Relaxed crystal structures

V2BeB6 (P6/mmm), relaxed in r2SCAN:
{"group": "P6/mmm", "cell": {"a": 5.112, "c": 3.022}, "sites": [["Be", "1a", 0, 0, 0], ["V", "2c", "1/3", "2/3", 0], ["B", "6k", 0.3306, 0, 0.5]]}

ScV2B6 (P6/mmm), relaxed in r2SCAN:
{"group": "P6/mmm", "cell": {"a": 5.239, "c": 3.182}, "sites": [["Sc", "1a", 0, 0, 0], ["V", "2c", "1/3", "2/3", 0], ["B", "6k", 0.3379, 0, 0.5]]}
